Relaxed structures from a DFT study of C2H6 adsorbed on Si-terminated MnP-type RhSi(011) (axes b < a < c)

They can include metastable forms and reference structures, such as a clean host or a free molecule. Learned potentials proposed many of the starting structures, and made any amorphous part.

A slab (C2H6Rh48Si48), relaxed in rev-vdW-DF2 with the first 48 atoms held:
104
Lattice="13.2151 0 0 -5.5688 11.9845 0 0 0 25" pbc="T T F"
Si 12.645 1.027 6
Si 5.431 1.414 6
Si 7.949 4.023 6
Si 0.735 4.41 6
Si 3.253 7.019 6
Si 9.255 7.406 6
Si -1.443 10.016 6
Si 4.559 10.403 6
Rh 10.353 0.718 6.726
Rh 1.421 2.201 6.726
Rh 5.657 3.714 6.726
Rh 9.94 5.197 6.726
Rh 0.961 6.71 6.726
Rh 5.244 8.194 6.726
Rh -3.735 9.707 6.726
Rh 0.548 11.19 6.726
Rh 3.475 0.243 6.992
Rh 7.711 1.756 6.992
Rh -1.221 3.239 6.992
Rh 3.015 4.752 6.992
Rh 7.298 6.235 6.992
Rh -1.681 7.748 6.992
Rh 2.602 9.231 6.992
Rh 6.838 10.744 6.992
Si 3.701 2.543 7.718
Si 9.702 2.93 7.718
Si -0.995 5.539 7.718
Si 5.006 5.926 7.718
Si 7.524 8.535 7.718
Si 0.31 8.922 7.718
Si 2.828 11.531 7.718
Si -4.386 11.918 7.718
Si 0.161 2.173 8.795
Si 6.162 2.559 8.795
Si 8.68 5.169 8.795
Si 1.466 5.556 8.795
Si 3.984 8.165 8.795
Si -3.23 8.552 8.795
Si -0.712 11.161 8.795
Si 5.289 11.548 8.795
Rh 6.848 0.35 9.521
Rh 11.084 1.863 9.521
Rh 2.152 3.346 9.521
Rh 6.388 4.859 9.521
Rh -2.544 6.343 9.521
Rh 1.692 7.856 9.521
Rh 5.975 9.339 9.521
Rh -3.004 10.852 9.521
Rh 4.223 1.396 9.731
Rh 8.442 2.919 9.731
Rh -0.473 4.392 9.731
Rh 3.745 5.915 9.73
Rh 8.046 7.388 9.732
Rh -0.95 8.912 9.731
Rh 3.351 10.385 9.729
Rh 7.569 11.909 9.73
Si 9.127 0.708 10.486
Si 1.93 1.085 10.485
Si 4.431 3.705 10.484
Si 10.449 4.081 10.485
Si -0.266 6.701 10.485
Si 5.751 7.076 10.488
Si 8.254 9.698 10.483
Si 1.056 10.075 10.481
Si 5.623 0.477 11.664
Si 11.714 0.807 11.664
Si 0.928 3.473 11.664
Si 7.019 3.802 11.663
Si 9.446 6.468 11.664
Si 2.323 6.798 11.662
Si 4.752 9.465 11.662
Si -2.373 9.796 11.664
Rh 3.323 0.181 12.268
Rh 7.72 1.591 12.268
Rh -1.373 3.177 12.268
Rh 3.025 4.588 12.267
Rh 7.146 6.172 12.271
Rh -1.672 7.584 12.267
Rh 2.449 9.17 12.257
Rh 6.849 10.582 12.265
Rh 0.725 1.181 12.508
Rh 5.025 2.652 12.507
Rh 9.244 4.175 12.508
Rh 0.33 5.649 12.508
Rh 4.548 7.174 12.515
Rh 8.851 8.645 12.506
Rh -0.148 10.169 12.507
Rh 4.152 11.639 12.511
Si 9.947 1.962 13.047
Si 2.721 2.357 13.046
Si 5.252 4.956 13.046
Si -1.974 5.353 13.045
Si 0.554 7.955 13.042
Si 6.552 8.35 13.037
Si -4.141 10.951 13.046
Si 1.847 11.345 13.044
H 3.819 7.516 15.011
H 4.353 9.985 15.232
C 3.694 8.042 15.977
H 5.648 9.018 15.965
C 4.581 9.28 16.049
H 2.628 8.302 16.061
H 3.932 7.322 16.775
H 4.451 9.817 17

A slab (C2H6Rh48Si48), relaxed in rev-vdW-DF2 with the first 48 atoms held:
104
Lattice="13.2151 0 0 -5.5688 11.9845 0 0 0 25" pbc="T T F"
Si 12.645 1.027 6
Si 5.431 1.414 6
Si 7.949 4.023 6
Si 0.735 4.41 6
Si 3.253 7.019 6
Si 9.255 7.406 6
Si -1.443 10.016 6
Si 4.559 10.403 6
Rh 10.353 0.718 6.726
Rh 1.421 2.201 6.726
Rh 5.657 3.714 6.726
Rh 9.94 5.197 6.726
Rh 0.961 6.71 6.726
Rh 5.244 8.194 6.726
Rh -3.735 9.707 6.726
Rh 0.548 11.19 6.726
Rh 3.475 0.243 6.992
Rh 7.711 1.756 6.992
Rh -1.221 3.239 6.992
Rh 3.015 4.752 6.992
Rh 7.298 6.235 6.992
Rh -1.681 7.748 6.992
Rh 2.602 9.231 6.992
Rh 6.838 10.744 6.992
Si 3.701 2.543 7.718
Si 9.702 2.93 7.718
Si -0.995 5.539 7.718
Si 5.006 5.926 7.718
Si 7.524 8.535 7.718
Si 0.31 8.922 7.718
Si 2.828 11.531 7.718
Si -4.386 11.918 7.718
Si 0.161 2.173 8.795
Si 6.162 2.559 8.795
Si 8.68 5.169 8.795
Si 1.466 5.556 8.795
Si 3.984 8.165 8.795
Si -3.23 8.552 8.795
Si -0.712 11.161 8.795
Si 5.289 11.548 8.795
Rh 6.848 0.35 9.521
Rh 11.084 1.863 9.521
Rh 2.152 3.346 9.521
Rh 6.388 4.859 9.521
Rh -2.544 6.343 9.521
Rh 1.692 7.856 9.521
Rh 5.975 9.339 9.521
Rh -3.004 10.852 9.521
Rh 4.222 1.396 9.731
Rh 8.442 2.918 9.732
Rh -0.473 4.392 9.731
Rh 3.745 5.915 9.73
Rh 8.046 7.388 9.73
Rh -0.951 8.912 9.731
Rh 3.349 10.383 9.729
Rh 7.569 11.909 9.73
Si 9.128 0.705 10.491
Si 1.929 1.085 10.485
Si 4.43 3.705 10.485
Si 10.449 4.081 10.484
Si -0.266 6.701 10.485
Si 5.753 7.076 10.481
Si 8.254 9.698 10.484
Si 1.056 10.074 10.482
Si 5.622 0.478 11.662
Si 11.713 0.807 11.663
Si 0.927 3.473 11.665
Si 7.017 3.8 11.664
Si 9.447 6.47 11.664
Si 2.321 6.798 11.663
Si 4.75 9.468 11.661
Si -2.374 9.796 11.664
Rh 3.322 0.181 12.268
Rh 7.72 1.59 12.271
Rh -1.374 3.178 12.268
Rh 3.023 4.588 12.268
Rh 7.145 6.172 12.265
Rh -1.673 7.585 12.268
Rh 2.449 9.17 12.262
Rh 6.848 10.581 12.265
Rh 0.724 1.18 12.507
Rh 5.024 2.652 12.508
Rh 9.242 4.178 12.505
Rh 0.329 5.649 12.508
Rh 4.546 7.172 12.502
Rh 8.849 8.645 12.507
Rh -0.149 10.168 12.505
Rh 4.154 11.643 12.523
Si 9.944 1.97 13.045
Si 2.72 2.357 13.046
Si 5.25 4.959 13.046
Si -1.976 5.354 13.044
Si 0.554 7.956 13.046
Si 6.547 8.347 13.033
Si -4.142 10.952 13.047
Si 1.843 11.346 13.042
H 4.765 11.027 14.939
H 4.04 8.629 15.321
H 5.703 8.867 15.905
C 4.478 10.671 15.949
C 4.653 9.162 16.066
H 3.433 10.972 16.117
H 5.108 11.215 16.669
H 4.363 8.797 17.063

A slab (C2H6Rh48Si48), relaxed in rev-vdW-DF2 with the first 48 atoms held:
104
Lattice="13.2151 0 0 -5.5688 11.9845 0 0 0 25" pbc="T T F"
Si 12.645 1.027 6
Si 5.431 1.414 6
Si 7.949 4.023 6
Si 0.735 4.41 6
Si 3.253 7.019 6
Si 9.255 7.406 6
Si -1.443 10.016 6
Si 4.559 10.403 6
Rh 10.353 0.718 6.726
Rh 1.421 2.201 6.726
Rh 5.657 3.714 6.726
Rh 9.94 5.197 6.726
Rh 0.961 6.71 6.726
Rh 5.244 8.194 6.726
Rh -3.735 9.707 6.726
Rh 0.548 11.19 6.726
Rh 3.475 0.243 6.992
Rh 7.711 1.756 6.992
Rh -1.221 3.239 6.992
Rh 3.015 4.752 6.992
Rh 7.298 6.235 6.992
Rh -1.681 7.748 6.992
Rh 2.602 9.231 6.992
Rh 6.838 10.744 6.992
Si 3.701 2.543 7.718
Si 9.702 2.93 7.718
Si -0.995 5.539 7.718
Si 5.006 5.926 7.718
Si 7.524 8.535 7.718
Si 0.31 8.922 7.718
Si 2.828 11.531 7.718
Si -4.386 11.918 7.718
Si 0.161 2.173 8.795
Si 6.162 2.559 8.795
Si 8.68 5.169 8.795
Si 1.466 5.556 8.795
Si 3.984 8.165 8.795
Si -3.23 8.552 8.795
Si -0.712 11.161 8.795
Si 5.289 11.548 8.795
Rh 6.848 0.35 9.521
Rh 11.084 1.863 9.521
Rh 2.152 3.346 9.521
Rh 6.388 4.859 9.521
Rh -2.544 6.343 9.521
Rh 1.692 7.856 9.521
Rh 5.975 9.339 9.521
Rh -3.004 10.852 9.521
Rh 4.223 1.395 9.731
Rh 8.442 2.919 9.731
Rh -0.473 4.392 9.731
Rh 3.745 5.915 9.73
Rh 8.046 7.388 9.732
Rh -0.95 8.912 9.731
Rh 3.351 10.385 9.729
Rh 7.569 11.909 9.73
Si 9.127 0.708 10.486
Si 1.93 1.085 10.485
Si 4.431 3.705 10.484
Si 10.449 4.081 10.485
Si -0.266 6.701 10.485
Si 5.751 7.076 10.488
Si 8.254 9.698 10.483
Si 1.056 10.075 10.482
Si 5.624 0.477 11.664
Si 11.715 0.807 11.664
Si 0.928 3.473 11.664
Si 7.019 3.802 11.663
Si 9.446 6.468 11.664
Si 2.323 6.798 11.662
Si 4.752 9.465 11.662
Si -2.373 9.796 11.664
Rh 3.323 0.181 12.268
Rh 7.72 1.591 12.268
Rh -1.372 3.177 12.268
Rh 3.025 4.588 12.266
Rh 7.146 6.172 12.271
Rh -1.672 7.584 12.267
Rh 2.449 9.17 12.257
Rh 6.849 10.582 12.266
Rh 0.725 1.181 12.508
Rh 5.025 2.651 12.507
Rh 9.244 4.175 12.508
Rh 0.33 5.649 12.508
Rh 4.548 7.173 12.516
Rh 8.851 8.645 12.506
Rh -0.148 10.169 12.507
Rh 4.152 11.639 12.51
Si 9.947 1.962 13.047
Si 2.722 2.357 13.046
Si 5.253 4.955 13.045
Si -1.974 5.353 13.045
Si 0.554 7.955 13.042
Si 6.552 8.35 13.038
Si -4.141 10.951 13.046
Si 1.848 11.345 13.044
H 3.815 7.441 14.98
H 4.329 9.906 15.268
C 3.686 7.94 15.96
H 2.617 8.189 16.049
H 5.632 8.929 15.975
C 4.563 9.181 16.065
H 3.929 7.2 16.737
H 4.429 9.691 17.03

A slab (C2H6Rh48Si48), relaxed in rev-vdW-DF2 with the first 48 atoms held:
104
Lattice="13.2151 0 0 -5.5688 11.9845 0 0 0 25" pbc="T T F"
Si 12.645 1.027 6
Si 5.431 1.414 6
Si 7.949 4.023 6
Si 0.735 4.41 6
Si 3.253 7.019 6
Si 9.255 7.406 6
Si -1.443 10.016 6
Si 4.559 10.403 6
Rh 10.353 0.718 6.726
Rh 1.421 2.201 6.726
Rh 5.657 3.714 6.726
Rh 9.94 5.197 6.726
Rh 0.961 6.71 6.726
Rh 5.244 8.194 6.726
Rh -3.735 9.707 6.726
Rh 0.548 11.19 6.726
Rh 3.475 0.243 6.992
Rh 7.711 1.756 6.992
Rh -1.221 3.239 6.992
Rh 3.015 4.752 6.992
Rh 7.298 6.235 6.992
Rh -1.681 7.748 6.992
Rh 2.602 9.231 6.992
Rh 6.838 10.744 6.992
Si 3.701 2.543 7.718
Si 9.702 2.93 7.718
Si -0.995 5.539 7.718
Si 5.006 5.926 7.718
Si 7.524 8.535 7.718
Si 0.31 8.922 7.718
Si 2.828 11.531 7.718
Si -4.386 11.918 7.718
Si 0.161 2.173 8.795
Si 6.162 2.559 8.795
Si 8.68 5.169 8.795
Si 1.466 5.556 8.795
Si 3.984 8.165 8.795
Si -3.23 8.552 8.795
Si -0.712 11.161 8.795
Si 5.289 11.548 8.795
Rh 6.848 0.35 9.521
Rh 11.084 1.863 9.521
Rh 2.152 3.346 9.521
Rh 6.388 4.859 9.521
Rh -2.544 6.343 9.521
Rh 1.692 7.856 9.521
Rh 5.975 9.339 9.521
Rh -3.004 10.852 9.521
Rh 4.224 1.396 9.729
Rh 8.442 2.92 9.73
Rh -0.473 4.392 9.731
Rh 3.746 5.915 9.731
Rh 8.046 7.388 9.731
Rh -0.951 8.911 9.73
Rh 3.35 10.384 9.732
Rh 7.569 11.908 9.731
Si 9.126 0.71 10.484
Si 1.929 1.086 10.482
Si 4.431 3.704 10.485
Si 10.449 4.081 10.485
Si -0.265 6.701 10.483
Si 5.753 7.077 10.485
Si 8.253 9.697 10.485
Si 1.055 10.072 10.489
Si 5.625 0.476 11.663
Si 11.715 0.807 11.664
Si 0.928 3.473 11.664
Si 7.019 3.803 11.664
Si 9.447 6.468 11.664
Si 2.324 6.798 11.662
Si 4.75 9.464 11.664
Si -2.373 9.794 11.661
Rh 3.322 0.182 12.257
Rh 7.721 1.593 12.267
Rh -1.373 3.177 12.268
Rh 3.024 4.587 12.268
Rh 7.147 6.173 12.267
Rh -1.671 7.584 12.266
Rh 2.45 9.168 12.271
Rh 6.847 10.58 12.267
Rh 0.725 1.18 12.507
Rh 5.025 2.651 12.509
Rh 9.244 4.177 12.508
Rh 0.329 5.647 12.506
Rh 4.548 7.171 12.508
Rh 8.849 8.644 12.508
Rh -0.148 10.169 12.517
Rh 4.154 11.641 12.506
Si 9.947 1.963 13.046
Si 2.721 2.356 13.044
Si 5.251 4.958 13.046
Si -1.974 5.353 13.046
Si 0.557 7.95 13.044
Si 6.545 8.349 13.045
Si -4.142 10.951 13.042
Si 1.856 11.346 13.04
H -0.876 10.361 14.956
H 5.088 0.855 15.297
C -1.046 10.834 15.943
H -2.126 11.031 16.016
H 0.852 11.911 16.016
C 5.339 0.128 16.087
H -0.782 10.091 16.71
H 5.162 0.614 17.058

A slab (C2H6Rh48Si48), relaxed in rev-vdW-DF2 with the first 48 atoms held:
104
Lattice="13.2151 0 0 -5.5688 11.9845 0 0 0 25" pbc="T T F"
Si 12.645 1.027 6
Si 5.431 1.414 6
Si 7.949 4.023 6
Si 0.735 4.41 6
Si 3.253 7.019 6
Si 9.255 7.406 6
Si -1.443 10.016 6
Si 4.559 10.403 6
Rh 10.353 0.718 6.726
Rh 1.421 2.201 6.726
Rh 5.657 3.714 6.726
Rh 9.94 5.197 6.726
Rh 0.961 6.71 6.726
Rh 5.244 8.194 6.726
Rh -3.735 9.707 6.726
Rh 0.548 11.19 6.726
Rh 3.475 0.243 6.992
Rh 7.711 1.756 6.992
Rh -1.221 3.239 6.992
Rh 3.015 4.752 6.992
Rh 7.298 6.235 6.992
Rh -1.681 7.748 6.992
Rh 2.602 9.231 6.992
Rh 6.838 10.744 6.992
Si 3.701 2.543 7.718
Si 9.702 2.93 7.718
Si -0.995 5.539 7.718
Si 5.006 5.926 7.718
Si 7.524 8.535 7.718
Si 0.31 8.922 7.718
Si 2.828 11.531 7.718
Si -4.386 11.918 7.718
Si 0.161 2.173 8.795
Si 6.162 2.559 8.795
Si 8.68 5.169 8.795
Si 1.466 5.556 8.795
Si 3.984 8.165 8.795
Si -3.23 8.552 8.795
Si -0.712 11.161 8.795
Si 5.289 11.548 8.795
Rh 6.848 0.35 9.521
Rh 11.084 1.863 9.521
Rh 2.152 3.346 9.521
Rh 6.388 4.859 9.521
Rh -2.544 6.343 9.521
Rh 1.692 7.856 9.521
Rh 5.975 9.339 9.521
Rh -3.004 10.852 9.521
Rh 4.222 1.396 9.731
Rh 8.442 2.919 9.732
Rh -0.473 4.392 9.731
Rh 3.745 5.915 9.73
Rh 8.046 7.388 9.731
Rh -0.951 8.912 9.731
Rh 3.349 10.383 9.729
Rh 7.569 11.909 9.73
Si 9.128 0.705 10.491
Si 1.929 1.085 10.485
Si 4.43 3.705 10.485
Si 10.449 4.081 10.484
Si -0.266 6.702 10.485
Si 5.752 7.076 10.482
Si 8.254 9.698 10.484
Si 1.056 10.074 10.482
Si 5.622 0.478 11.662
Si 11.713 0.808 11.663
Si 0.927 3.474 11.665
Si 7.017 3.801 11.664
Si 9.447 6.471 11.664
Si 2.321 6.798 11.663
Si 4.75 9.468 11.661
Si -2.375 9.796 11.664
Rh 3.322 0.181 12.268
Rh 7.72 1.591 12.271
Rh -1.374 3.179 12.268
Rh 3.023 4.588 12.268
Rh 7.145 6.172 12.265
Rh -1.673 7.585 12.268
Rh 2.449 9.171 12.263
Rh 6.848 10.581 12.265
Rh 0.724 1.181 12.507
Rh 5.024 2.653 12.508
Rh 9.242 4.179 12.505
Rh 0.329 5.65 12.508
Rh 4.546 7.173 12.503
Rh 8.849 8.646 12.508
Rh -0.15 10.168 12.506
Rh 4.154 11.643 12.524
Si 9.944 1.971 13.044
Si 2.72 2.357 13.046
Si 5.25 4.96 13.046
Si -1.976 5.355 13.044
Si 0.554 7.956 13.046
Si 6.547 8.348 13.034
Si -4.142 10.952 13.047
Si 1.843 11.346 13.043
H 4.777 11.076 14.922
H 4.047 8.687 15.355
H 5.723 8.927 15.899
C 4.506 10.736 15.943
C 4.678 9.229 16.079
H 3.466 11.045 16.126
H 5.151 11.289 16.642
H 4.408 8.88 17.087
